Relaxed structures from a DFT study of these cases:
- bis(ethylcyclopentadienyl)ruthenium adsorbed on amorphous InGaZnO4 with 6.9 OH per nm²
- the reaction O-H* + Ru(EtCp)2 → O-Ru(EtCp)* + EtCpH (Ru(EtCp)2 = bis(ethylcyclopentadienyl)ruthenium) on amorphous InGaZnO4 with 6.9 OH per nm²
- the reaction Ru(EtCp)2 → Ru(EtCp)* + EtCp* (Ru(EtCp)2 = bis(ethylcyclopentadienyl)ruthenium) on amorphous InGaZnO4 with 6.9 OH per nm²

They can include metastable forms and reference structures, such as a clean host or a free molecule. Learned potentials proposed many of the starting structures, and made any amorphous part.

A slab (C14Ga12H32In12O55RuZn12), relaxed in r2SCAN+rVV10 with the first 49 atoms held:
138
Lattice="10.829 0 0 0.3179 10.7511 0 0 0 35" pbc="T T F"
H 6.159 1.301 6.038
H 9.985 6.903 6
O 6.706 1.677 6.732
H 1.832 8.44 6.737
O 10.09 6.826 6.95
O 8.868 9.608 7.05
H 6.772 5.285 7.134
O 2.513 8.651 7.381
H 3.297 10.146 7.561
Zn 3.717 7.121 7.902
Zn 6.086 3.032 8.03
O 6.423 4.947 7.963
O 2.601 5.678 8.016
In 7.698 0.346 8.124
Zn 0.766 6.134 8.088
Ga 9.493 8.29 8.071
O 3.888 10.652 8.162
O 5.386 7.717 8.442
O 4.489 2.702 9.114
O 0.259 7.92 9.051
O 1.716 3.176 9.243
Zn 1.709 9.127 9.236
Ga 4.83 9.322 9.173
O 7.258 2.042 9.269
In 2.622 1.39 9.402
H 9.552 5.044 9.396
O 10.501 5.272 9.447
O 8.415 7.617 9.45
O 6.345 10.305 9.376
In 3.377 4.463 9.578
In 6.727 6.307 9.645
O 9.246 10.39 9.787
O 0.994 0.127 9.881
O 3.435 8.628 10.243
In 5.629 1.426 10.6
O 8.09 4.944 10.619
O 4.987 5.459 10.582
Ga 10.218 0.599 10.681
O 9.913 2.411 10.734
Zn 8.079 2.971 10.749
In 10.23 7.105 10.838
In 7.68 9.351 10.783
In 0.573 3.853 10.89
O 3.678 0.929 11.12
O 2.184 5.177 11.183
Zn 4.381 7.154 11.381
O 6.286 7.765 11.385
O 6.467 2.804 11.964
Zn 2.419 8.978 11.968
O 0.571 8.531 11.794
O 6.585 0.088 11.98
O 10.412 5.536 12.204
O 1.501 2.352 12.276
Zn 5.672 4.583 12.301
Ga 8.689 4.986 12.428
O 8.783 8.305 12.436
O 9.974 0.321 12.544
Ga 2.91 1.221 12.835
O 3.288 7.343 12.895
Ga 7.126 7.557 13.071
Ga 10.31 9.308 13.073
O 8.892 3.311 13.199
O 7.186 5.728 13.204
In 2.27 5.434 13.279
O 3.026 10.169 13.283
In 6.541 1.325 13.592
In 10.684 2.104 13.588
O 4.233 4.639 13.641
O 4.409 1.696 13.895
Zn 4.124 8.569 14.14
O 6.039 8.529 14.159
O 0.935 4.107 14.563
H 1.081 7.558 14.66
O 0.317 9.129 14.68
O 1.444 1.255 14.773
Ga 4.69 3.293 14.779
O 1.334 6.616 14.792
O 6.559 3.045 14.999
Ga 8.354 3.524 14.989
Zn 1.968 10.148 15.033
O 7.422 0.18 15.084
O 9.624 2.268 15.537
O 9.078 5.13 15.451
Ga 6.968 9.339 15.541
O 8.355 8.146 15.585
Ga 10.984 5.495 15.722
O 3.268 8.957 15.821
In 1.405 2.728 16.171
O 3.586 3.263 16.298
Zn 10.209 8.679 16.289
H 3.973 9.302 16.396
Zn 8.522 1.024 16.523
Ga 8.461 6.544 16.501
H 3.676 4.058 16.838
O 10.263 6.845 16.927
O 5.812 9.322 16.963
O 0.951 4.521 17.193
O 10.068 10.364 17.319
O 7.052 6.092 17.507
H 6.146 1.257 17.555
H 6.474 6.856 17.624
H 6.066 9.998 17.599
H 2.002 7.543 17.671
O 1.318 1.417 17.838
H 7.715 3.364 17.888
H 0.452 4.587 18.014
C 7.069 1.232 18.123
H 9.518 10.249 18.123
H 2.051 1.646 18.419
C 7.884 2.4 18.354
Ru 1.163 10.187 18.36
C 1.908 8.213 18.512
H 3.885 9.275 18.5
H 9.369 4.768 18.729
C 2.911 9.152 18.949
C 7.444 0.266 19.108
H 3.846 1.083 19.121
H 10.685 7.776 19.27
H 7.315 10.043 19.263
C 8.753 2.129 19.423
C 0.772 8.342 19.363
H 10.781 2.778 19.47
C 9.537 4.514 19.779
C 8.468 0.825 19.882
C 9.827 3.026 19.958
C 2.388 9.897 20.048
H 10.361 5.13 20.149
H 5.101 10.742 20.119
C 4.013 0.762 20.155
H 8.628 4.807 20.308
C 1.046 9.402 20.284
H 8.972 0.334 20.705
H 4.429 1.608 20.702
C 2.743 0.24 20.814
H 2.022 1.052 20.968
H 9.977 2.809 21.021
H 0.37 9.778 21.039
H 3.305 10.621 21.817

A slab (C7Ga12H22In12O55RuZn12), relaxed in r2SCAN+rVV10 with the first 49 atoms held:
121
Lattice="10.829 0 0 0.3179 10.7511 0 0 0 35" pbc="T T F"
H 6.159 1.301 6.038
H 9.985 6.903 6
O 6.706 1.677 6.732
H 1.832 8.44 6.737
O 10.09 6.826 6.95
O 8.868 9.608 7.05
H 6.772 5.285 7.134
O 2.513 8.651 7.381
H 3.297 10.146 7.561
Zn 3.717 7.121 7.902
Zn 6.086 3.032 8.03
O 6.423 4.947 7.963
O 2.601 5.678 8.016
In 7.698 0.346 8.124
Zn 0.766 6.134 8.088
Ga 9.493 8.29 8.071
O 3.888 10.652 8.162
O 5.386 7.717 8.442
O 4.489 2.702 9.114
O 0.259 7.92 9.051
O 1.716 3.176 9.243
Zn 1.709 9.127 9.236
Ga 4.83 9.322 9.173
O 7.258 2.042 9.269
In 2.622 1.39 9.402
H 9.552 5.044 9.396
O 10.501 5.272 9.447
O 8.415 7.617 9.45
O 6.345 10.305 9.376
In 3.377 4.463 9.578
In 6.727 6.307 9.645
O 9.246 10.39 9.787
O 0.994 0.127 9.881
O 3.435 8.628 10.243
In 5.629 1.426 10.6
O 8.09 4.944 10.619
O 4.987 5.459 10.582
Ga 10.218 0.599 10.681
O 9.913 2.411 10.734
Zn 8.079 2.971 10.749
In 10.23 7.105 10.838
In 7.68 9.351 10.783
In 0.573 3.853 10.89
O 3.678 0.929 11.12
O 2.184 5.177 11.183
Zn 4.381 7.154 11.381
O 6.286 7.765 11.385
O 6.467 2.804 11.964
Zn 2.419 8.978 11.968
O 0.566 8.504 11.878
O 6.587 0.074 11.983
O 1.53 2.354 12.122
O 10.406 5.545 12.214
Zn 5.682 4.574 12.275
Ga 8.684 4.987 12.432
O 8.766 8.325 12.445
O 9.965 0.343 12.524
Ga 2.887 1.194 12.861
O 3.288 7.322 12.898
Ga 7.117 7.544 13.082
Ga 10.284 9.337 13.078
O 8.917 3.306 13.171
O 7.186 5.718 13.213
In 2.293 5.437 13.276
O 3.035 10.111 13.33
In 10.755 2.178 13.466
In 6.505 1.246 13.616
O 4.251 4.618 13.61
O 4.432 1.661 13.88
Zn 4.081 8.609 14.146
O 5.985 8.474 14.183
O 1.635 1.342 14.467
O 0.982 4.063 14.53
Ga 4.713 3.277 14.741
O 1.288 6.6 14.825
O 10.799 9.623 14.829
O 6.586 2.944 14.996
Ga 8.387 3.35 14.966
O 7.336 0.037 15.156
Zn 1.889 10.307 15.196
H 1.839 7.268 15.286
O 9.68 2.076 15.402
O 9.115 4.929 15.509
O 8.363 7.912 15.453
Ga 6.986 9.136 15.582
Zn 9.184 0.284 15.715
Ga 0.196 5.336 15.749
O 2.903 8.692 15.737
In 1.647 2.603 16.085
Zn 10.276 8.395 16.219
O 3.659 3.352 16.254
Ga 8.46 6.365 16.479
H 3.395 8.726 16.565
O 1.468 0.708 17.039
O 10.275 6.66 16.952
O 5.962 8.899 17.076
O 0.905 4.244 17.187
O 9.968 10.032 17.34
H 7.601 3.434 17.443
H 0.64 0.493 17.493
H 6.469 1.033 17.592
O 7.071 6.055 17.565
H 6.53 6.859 17.59
H 6.119 9.543 17.77
H 3.93 0.091 17.902
Ru 4.401 2.84 17.995
H 0.397 4.24 18.001
H 9.351 9.955 18.072
H 8.596 2.162 18.183
C 8.156 3.15 18.34
C 5.768 1.327 18.365
C 4.422 0.838 18.507
H 8.966 3.87 18.466
C 5.983 2.364 19.348
C 7.215 3.189 19.534
C 3.809 1.59 19.568
H 6.916 4.225 19.717
H 2.781 1.493 19.883
C 4.775 2.505 20.088
H 7.733 2.844 20.437
H 4.601 3.242 20.858

A slab (C7Ga12H22In12O55RuZn12), relaxed in r2SCAN+rVV10 with the first 49 atoms held:
121
Lattice="10.829 0 0 0.3179 10.7511 0 0 0 35" pbc="T T F"
H 6.159 1.301 6.038
H 9.985 6.903 6
O 6.706 1.677 6.732
H 1.832 8.44 6.737
O 10.09 6.826 6.95
O 8.868 9.608 7.05
H 6.772 5.285 7.134
O 2.513 8.651 7.381
H 3.297 10.146 7.561
Zn 3.717 7.121 7.902
Zn 6.086 3.032 8.03
O 6.423 4.947 7.963
O 2.601 5.678 8.016
In 7.698 0.346 8.124
Zn 0.766 6.134 8.088
Ga 9.493 8.29 8.071
O 3.888 10.652 8.162
O 5.386 7.717 8.442
O 4.489 2.702 9.114
O 0.259 7.92 9.051
O 1.716 3.176 9.243
Zn 1.709 9.127 9.236
Ga 4.83 9.322 9.173
O 7.258 2.042 9.269
In 2.622 1.39 9.402
H 9.552 5.044 9.396
O 10.501 5.272 9.447
O 8.415 7.617 9.45
O 6.345 10.305 9.376
In 3.377 4.463 9.578
In 6.727 6.307 9.645
O 9.246 10.39 9.787
O 0.994 0.127 9.881
O 3.435 8.628 10.243
In 5.629 1.426 10.6
O 8.09 4.944 10.619
O 4.987 5.459 10.582
Ga 10.218 0.599 10.681
O 9.913 2.411 10.734
Zn 8.079 2.971 10.749
In 10.23 7.105 10.838
In 7.68 9.351 10.783
In 0.573 3.853 10.89
O 3.678 0.929 11.12
O 2.184 5.177 11.183
Zn 4.381 7.154 11.381
O 6.286 7.765 11.385
O 6.467 2.804 11.964
Zn 2.419 8.978 11.968
O 0.565 8.496 11.884
O 6.6 0.083 11.963
O 1.519 2.353 12.134
Zn 5.7 4.591 12.246
O 10.405 5.529 12.214
Ga 8.686 4.962 12.446
O 9.995 0.352 12.532
O 8.772 8.318 12.46
Ga 2.889 1.184 12.851
O 3.294 7.333 12.898
Ga 7.118 7.533 13.064
Ga 10.297 9.349 13.091
O 8.881 3.296 13.233
O 7.19 5.708 13.215
In 2.274 5.462 13.265
O 3.046 10.11 13.326
In 10.791 2.193 13.538
In 6.571 1.259 13.596
O 4.247 4.65 13.558
O 4.492 1.668 13.775
O 6.013 8.441 14.187
Zn 4.102 8.615 14.155
O 1.708 1.367 14.494
Ga 4.68 3.283 14.636
O 1.038 4.043 14.554
O 1.314 6.583 14.844
O 10.839 9.611 14.839
O 7.447 0.011 15.024
Ga 8.393 3.346 15.049
O 6.556 2.931 15.187
Zn 1.929 10.325 15.226
H 1.86 7.263 15.294
O 9.68 2.063 15.416
O 9.134 4.933 15.559
Ga 6.986 9.186 15.574
Zn 9.232 0.263 15.746
O 8.361 7.967 15.66
O 2.927 8.692 15.743
Ga 0.238 5.296 15.781
In 1.918 2.611 16.133
O 3.956 3.126 16.295
Zn 10.336 8.405 16.269
H 3.459 8.794 16.543
Ga 8.537 6.37 16.578
O 10.366 6.651 16.974
O 5.814 9.327 16.956
O 1.648 0.722 17.052
H 5.641 10.261 17.123
O 0.909 4.15 17.186
Ru 5.701 2.582 17.31
O 10.099 10.06 17.363
H 0.853 0.557 17.575
H 9.222 2.4 17.659
O 7.197 6 17.708
H 6.615 6.765 17.79
H 1.137 4.547 18.03
H 7.291 0.338 18.121
H 9.537 10.009 18.139
H 8.842 3.97 18.349
C 6.779 1.21 18.503
C 8.781 2.893 18.53
C 7.349 2.506 18.688
H 4.691 0.425 18.881
C 5.388 1.251 18.891
C 6.29 3.358 19.158
C 5.093 2.584 19.314
H 6.394 4.424 19.302
H 10.648 2.816 19.634
H 4.132 2.947 19.649
C 9.602 2.535 19.772
H 9.565 1.46 19.965
H 9.221 3.047 20.658

A slab (C7Ga12H22In12O55RuZn12), relaxed in r2SCAN+rVV10 with the first 49 atoms held:
121
Lattice="10.829 0 0 0.3179 10.7511 0 0 0 35" pbc="T T F"
H 6.159 1.301 6.038
H 9.985 6.903 6
O 6.706 1.677 6.732
H 1.832 8.44 6.737
O 10.09 6.826 6.95
O 8.868 9.608 7.05
H 6.772 5.285 7.134
O 2.513 8.651 7.381
H 3.297 10.146 7.561
Zn 3.717 7.121 7.902
Zn 6.086 3.032 8.03
O 6.423 4.947 7.963
O 2.601 5.678 8.016
In 7.698 0.346 8.124
Zn 0.766 6.134 8.088
Ga 9.493 8.29 8.071
O 3.888 10.652 8.162
O 5.386 7.717 8.442
O 4.489 2.702 9.114
O 0.259 7.92 9.051
O 1.716 3.176 9.243
Zn 1.709 9.127 9.236
Ga 4.83 9.322 9.173
O 7.258 2.042 9.269
In 2.622 1.39 9.402
H 9.552 5.044 9.396
O 10.501 5.272 9.447
O 8.415 7.617 9.45
O 6.345 10.305 9.376
In 3.377 4.463 9.578
In 6.727 6.307 9.645
O 9.246 10.39 9.787
O 0.994 0.127 9.881
O 3.435 8.628 10.243
In 5.629 1.426 10.6
O 8.09 4.944 10.619
O 4.987 5.459 10.582
Ga 10.218 0.599 10.681
O 9.913 2.411 10.734
Zn 8.079 2.971 10.749
In 10.23 7.105 10.838
In 7.68 9.351 10.783
In 0.573 3.853 10.89
O 3.678 0.929 11.12
O 2.184 5.177 11.183
Zn 4.381 7.154 11.381
O 6.286 7.765 11.385
O 6.467 2.804 11.964
Zn 2.419 8.978 11.968
O 0.569 8.486 11.887
O 6.583 0.075 11.977
O 1.523 2.348 12.136
Zn 5.723 4.596 12.224
O 10.419 5.54 12.219
Ga 8.701 4.972 12.443
O 10.013 0.339 12.536
O 8.768 8.332 12.454
Ga 2.88 1.195 12.853
O 3.27 7.34 12.894
O 8.914 3.264 13.136
Ga 7.116 7.549 13.084
Ga 10.304 9.338 13.089
O 7.204 5.72 13.215
In 2.258 5.479 13.264
O 3.003 10.128 13.333
In 10.802 2.179 13.533
O 4.246 4.686 13.491
In 6.49 1.234 13.615
O 4.435 1.705 13.835
O 5.945 8.47 14.158
Zn 4.041 8.625 14.157
O 1.693 1.385 14.531
O 1.083 4.065 14.543
Ga 4.694 3.364 14.616
Ga 8.388 3.293 14.931
O 1.238 6.628 14.862
O 10.805 9.577 14.861
O 7.344 0.006 15.101
O 6.565 2.981 15.064
O 9.179 4.88 15.34
H 1.797 7.282 15.331
Zn 1.9 10.357 15.261
O 9.635 2.013 15.373
O 8.265 7.865 15.442
Ga 6.925 9.145 15.564
Zn 9.196 0.222 15.714
Ga 0.206 5.288 15.758
O 2.901 8.73 15.771
In 2.044 2.699 16.104
Zn 10.196 8.318 16.22
O 3.991 3.468 16.28
Ga 8.367 6.23 16.284
H 3.445 8.826 16.563
O 6.795 5.496 16.888
O 10.122 6.566 16.946
H 6.125 6.173 17.039
O 5.868 8.981 17.034
O 1.775 0.826 17.084
O 0.918 4.183 17.149
Ru 5.935 3.203 17.299
O 9.881 9.938 17.331
H 7.3 0.78 17.426
H 9.385 2.64 17.628
H 1.072 0.737 17.736
H 6.012 9.658 17.7
H 4.676 0.829 18.14
C 6.84 1.512 18.078
H 0.913 4.485 18.059
H 9.261 9.896 18.062
C 5.441 1.54 18.426
C 7.503 2.667 18.628
C 8.962 2.982 18.578
H 9.095 4.07 18.602
C 5.228 2.737 19.206
C 6.48 3.419 19.311
H 4.283 3.079 19.6
H 9.639 1.251 19.704
C 9.737 2.339 19.732
H 10.802 2.578 19.667
H 6.63 4.386 19.771
H 9.369 2.685 20.701

A slab (C7Ga12H22In12O55RuZn12), relaxed in r2SCAN+rVV10 with the first 49 atoms held:
121
Lattice="10.829 0 0 0.3179 10.7511 0 0 0 35" pbc="T T F"
H 6.159 1.301 6.038
H 9.985 6.903 6
O 6.706 1.677 6.732
H 1.832 8.44 6.737
O 10.09 6.826 6.95
O 8.868 9.608 7.05
H 6.772 5.285 7.134
O 2.513 8.651 7.381
H 3.297 10.146 7.561
Zn 3.717 7.121 7.902
Zn 6.086 3.032 8.03
O 6.423 4.947 7.963
O 2.601 5.678 8.016
In 7.698 0.346 8.124
Zn 0.766 6.134 8.088
Ga 9.493 8.29 8.071
O 3.888 10.652 8.162
O 5.386 7.717 8.442
O 4.489 2.702 9.114
O 0.259 7.92 9.051
O 1.716 3.176 9.243
Zn 1.709 9.127 9.236
Ga 4.83 9.322 9.173
O 7.258 2.042 9.269
In 2.622 1.39 9.402
H 9.552 5.044 9.396
O 10.501 5.272 9.447
O 8.415 7.617 9.45
O 6.345 10.305 9.376
In 3.377 4.463 9.578
In 6.727 6.307 9.645
O 9.246 10.39 9.787
O 0.994 0.127 9.881
O 3.435 8.628 10.243
In 5.629 1.426 10.6
O 8.09 4.944 10.619
O 4.987 5.459 10.582
Ga 10.218 0.599 10.681
O 9.913 2.411 10.734
Zn 8.079 2.971 10.749
In 10.23 7.105 10.838
In 7.68 9.351 10.783
In 0.573 3.853 10.89
O 3.678 0.929 11.12
O 2.184 5.177 11.183
Zn 4.381 7.154 11.381
O 6.286 7.765 11.385
O 6.467 2.804 11.964
Zn 2.419 8.978 11.968
O 0.57 8.495 11.873
O 6.6 0.083 11.966
O 1.515 2.352 12.153
Zn 5.712 4.595 12.241
O 10.414 5.534 12.216
Ga 8.691 4.977 12.443
O 8.776 8.318 12.447
O 9.994 0.345 12.53
Ga 2.877 1.188 12.845
O 3.291 7.341 12.897
Ga 7.12 7.552 13.074
Ga 10.302 9.338 13.088
O 8.893 3.302 13.203
O 7.195 5.724 13.218
In 2.266 5.474 13.265
O 3.025 10.121 13.325
In 10.778 2.182 13.543
O 4.245 4.67 13.542
In 6.533 1.229 13.615
O 4.463 1.677 13.777
Zn 4.101 8.618 14.15
O 6.01 8.489 14.171
O 1.67 1.359 14.536
Ga 4.668 3.302 14.615
O 1.062 4.059 14.562
O 1.308 6.609 14.844
O 10.843 9.593 14.828
Ga 8.387 3.345 15.009
O 7.36 0.014 15.101
O 6.548 2.961 15.146
Zn 1.909 10.298 15.178
H 1.859 7.266 15.313
O 9.64 2.048 15.396
O 9.141 4.926 15.517
O 8.38 7.984 15.596
Ga 6.952 9.154 15.63
Zn 9.182 0.25 15.744
Ga 0.241 5.319 15.783
O 2.975 8.748 15.769
In 1.939 2.638 16.134
O 3.989 3.137 16.293
Zn 10.299 8.437 16.322
Ga 8.501 6.374 16.496
H 3.573 8.875 16.52
O 10.312 6.649 16.965
O 5.819 9.106 17.049
O 1.515 0.804 17.133
O 1.026 4.241 17.168
Ru 5.784 2.647 17.259
O 9.999 10.075 17.383
H 6.7 5.24 17.508
O 7.027 6.151 17.498
H 5.935 8.237 17.46
H 10.829 10.508 17.641
H 9.317 2.72 17.664
H 7.595 0.487 17.947
H 2.114 0.573 17.851
H 0.714 4.323 18.071
C 6.985 1.281 18.353
H 8.838 4.19 18.516
H 5.004 0.276 18.557
C 8.836 3.096 18.573
C 5.597 1.166 18.717
C 7.428 2.602 18.653
C 6.291 3.313 19.187
C 5.172 2.42 19.258
H 6.296 4.349 19.495
H 4.182 2.669 19.611
H 10.678 2.987 19.739
H 9.669 1.544 19.835
C 9.645 2.634 19.79
H 9.208 3.003 20.719
